Relaxed surfaces of TiO2 (P-31m)

Miller indices refer to the conventional cell with roughly a = 5.0 Å, c = 4.1 Å. A slab's termination, or an adsorbate's site, needn't be the most stable one. Unless it was free, the lattice is the bulk crystal's, which may come from another functional.

A (10-12) slab (36 O and 18 Ti atoms), relaxed in r2SCAN with the first 20 atoms held:
54
Lattice="4.9418 0 0 0 9.5935 0 0 0 26.2309" pbc="T T F"
O 0.829 7.226 11.15
O 1.642 2.462 11.216
Ti 2.471 4.208 11.505
O 3.292 5.957 11.792
O 4.121 1.194 11.858
Ti 2.471 7.732 12.149
O 0.821 4.676 12.441
O 1.65 9.506 12.506
Ti 2.471 1.662 12.793
O 3.3 3.407 13.083
O 4.113 8.237 13.148
Ti 0 0.389 13.438
O 0.821 2.139 13.725
O 1.65 6.969 13.79
Ti 0 3.913 14.082
O 3.292 0.857 14.373
O 4.121 5.687 14.439
Ti 0 7.437 14.726
O 0.829 9.182 15.015
O 1.642 4.419 15.081
O 2.054 0.973 7.133
O 2.64 4.407 7.481
Ti 2.306 2.587 7.974
O 4.002 8.666 7.982
O 1.598 7.538 8.423
Ti 2.455 9.396 8.489
Ti 2.505 5.869 8.554
O 0.706 2.733 8.67
O 3.273 1.544 9.202
O 4.172 6.203 9.22
Ti 4.86 8.162 9.536
O 0.805 0.213 9.701
O 1.639 5.013 9.934
Ti 4.932 1.946 10.205
O 3.288 8.432 10.504
O 4.075 3.773 10.562
Ti 4.928 5.546 10.937
Ti 2.485 6.099 15.294
O 4.125 3.213 15.727
O 3.337 7.872 15.669
Ti 2.481 0.105 16.026
O 0.832 6.631 16.296
O 1.666 1.838 16.53
Ti 2.553 3.483 16.695
O 4.14 0.508 17.029
O 3.241 5.442 17.011
O 1.765 8.912 17.56
Ti 0.016 2.248 17.741
Ti 4.908 5.776 17.677
O 0.873 4.106 17.808
O 3.411 2.978 18.248
Ti 0.165 9.057 18.257
O 4.773 7.238 18.75
O 0.417 1.078 19.098

A (10-12) slab (36 O and 18 Ti atoms), relaxed in r2SCAN with the first 21 atoms held:
54
Lattice="4.9418 0 0 0 9.5935 0 0 0 26.0072" pbc="T T F"
Ti 2.471 1.662 10.926
O 3.3 3.407 11.216
O 4.113 8.237 11.281
Ti 0 0.389 11.57
O 0.821 2.139 11.858
O 1.65 6.969 11.923
Ti 0 3.913 12.215
O 3.292 0.857 12.506
O 4.121 5.687 12.572
Ti 0 7.437 12.859
O 0.829 9.182 13.148
O 1.642 4.419 13.214
Ti 2.471 6.164 13.503
O 3.292 7.914 13.79
O 4.121 3.15 13.856
Ti 2.471 0.095 14.147
O 0.821 6.632 14.439
O 1.65 1.869 14.505
Ti 2.471 3.619 14.792
O 4.113 0.6 15.147
O 3.3 5.364 15.081
O 0.915 2.815 6.62
O 4.514 6.766 7.175
O 0.246 0.459 7.558
Ti 4.756 8.378 8.04
Ti 0.307 2.28 8.06
O 1.506 4.888 8.156
Ti 4.868 5.617 8.534
O 4.032 3.844 8.551
O 3.097 8.539 8.685
O 1.764 2.437 9.321
O 0.769 7.326 9.292
Ti 2.475 4.266 9.6
O 3.264 6.025 9.793
O 4.071 1.092 10.114
Ti 2.446 7.731 10.149
O 1.609 9.513 10.678
O 0.806 4.582 10.754
Ti 4.925 2.22 15.234
O 0.984 4.17 15.947
O 1.637 8.912 15.909
Ti 0.009 5.96 15.991
O 3.255 2.91 16.485
O 4.139 7.682 16.618
Ti 4.923 9.386 16.996
O 0.704 1.636 17.076
O 1.615 6.348 17.247
Ti 2.367 8.085 17.307
Ti 2.512 4.664 17.428
O 4.105 5.253 17.661
Ti 2.358 1.866 17.772
O 3.34 0.248 17.947
O 1.009 8.8 18.355
O 2.194 3.362 18.743

A (10-11) slab (24 O and 12 Ti atoms), relaxed in r2SCAN with the first 16 atoms held:
36
Lattice="4.9418 0 0 2.4709 6.0899 0 0 0 26.3266" pbc="T T F"
O 3.3 5.368 10.854
Ti 2.471 3.621 11.133
O 1.65 1.87 11.417
Ti 2.471 0.075 11.641
O 5.763 4.369 11.865
Ti 4.942 2.618 12.148
O 4.113 0.871 12.428
O 3.292 3.359 12.887
O 4.121 5.962 13.439
O 5.771 2.36 13.899
Ti 4.942 0.613 14.178
O 6.592 4.953 14.461
Ti 2.471 3.157 14.686
O 3.292 1.361 14.91
Ti 4.942 5.7 15.193
O 4.113 3.953 15.473
O 6.493 5.7 7.428
O 3.521 2.22 7.779
Ti 2.697 0.621 8.221
O 4.219 4.765 8.271
O 0.906 1.228 8.572
Ti 4.868 2.943 8.72
Ti 2.598 5.434 8.867
O 1.72 3.78 9.366
O 3.352 0.272 9.862
O 4.134 2.814 10.397
O 0.808 0.417 15.929
O 1.59 2.959 16.465
O 5.693 5.541 16.961
Ti 4.815 3.887 17.459
Ti 5.015 0.288 17.606
O 4.036 2.003 17.754
Ti 2.244 2.611 18.105
O 3.194 4.557 18.055
O 1.421 1.011 18.547
O 5.861 3.621 18.899

A (2-1-12) slab (42 O and 21 Ti atoms), relaxed in r2SCAN:
63
Lattice="6.5721 0 0 0 8.5595 0 0 0 27.1402" pbc="T T F"
O 5.989 0 7.479
O 1.574 1.325 8.309
O 1.574 7.235 8.309
Ti 6.348 1.33 8.676
Ti 6.348 7.229 8.676
Ti 2.758 0 8.831
O 4.249 1.45 8.898
O 4.249 7.11 8.898
O 3.952 4.28 9
O 6.233 2.962 9.781
O 6.233 5.597 9.781
O 6.324 0 9.984
Ti 4.279 2.88 10.09
Ti 4.279 5.68 10.09
Ti 0.905 4.28 10.521
O 2.342 0 10.631
O 2.29 2.847 10.592
O 2.29 5.713 10.592
O 4.36 1.403 11.611
O 4.321 4.28 11.629
O 4.36 7.156 11.611
Ti 2.497 1.499 11.9
Ti 2.497 7.06 11.9
Ti 5.627 0 12.041
O 0.503 1.429 12.228
O 0.454 4.28 12.227
O 0.503 7.13 12.228
O 2.484 0 13.292
O 2.478 2.854 13.27
O 2.478 5.705 13.27
Ti 0.568 2.722 13.57
Ti 3.854 4.28 13.57
Ti 0.568 5.837 13.57
O 5.224 0 13.848
O 5.231 2.854 13.87
O 5.231 5.705 13.87
O 0.633 1.429 14.912
O 0.682 4.28 14.913
O 0.633 7.13 14.912
Ti 2.081 0 15.099
Ti 5.212 1.499 15.24
Ti 5.212 7.06 15.24
O 3.348 1.403 15.529
O 3.387 4.28 15.511
O 3.348 7.156 15.529
O 5.367 0 16.509
O 5.418 2.847 16.548
O 5.418 5.713 16.548
Ti 0.231 4.28 16.619
Ti 3.43 2.88 17.05
Ti 3.43 5.68 17.05
O 1.384 0 17.156
O 1.475 2.962 17.359
O 1.475 5.597 17.359
O 3.756 4.28 18.14
O 3.459 1.45 18.242
O 3.459 7.11 18.242
Ti 4.95 0 18.309
Ti 1.36 1.33 18.464
Ti 1.36 7.229 18.464
O 6.134 1.325 18.831
O 6.134 7.235 18.831
O 1.719 0 19.661
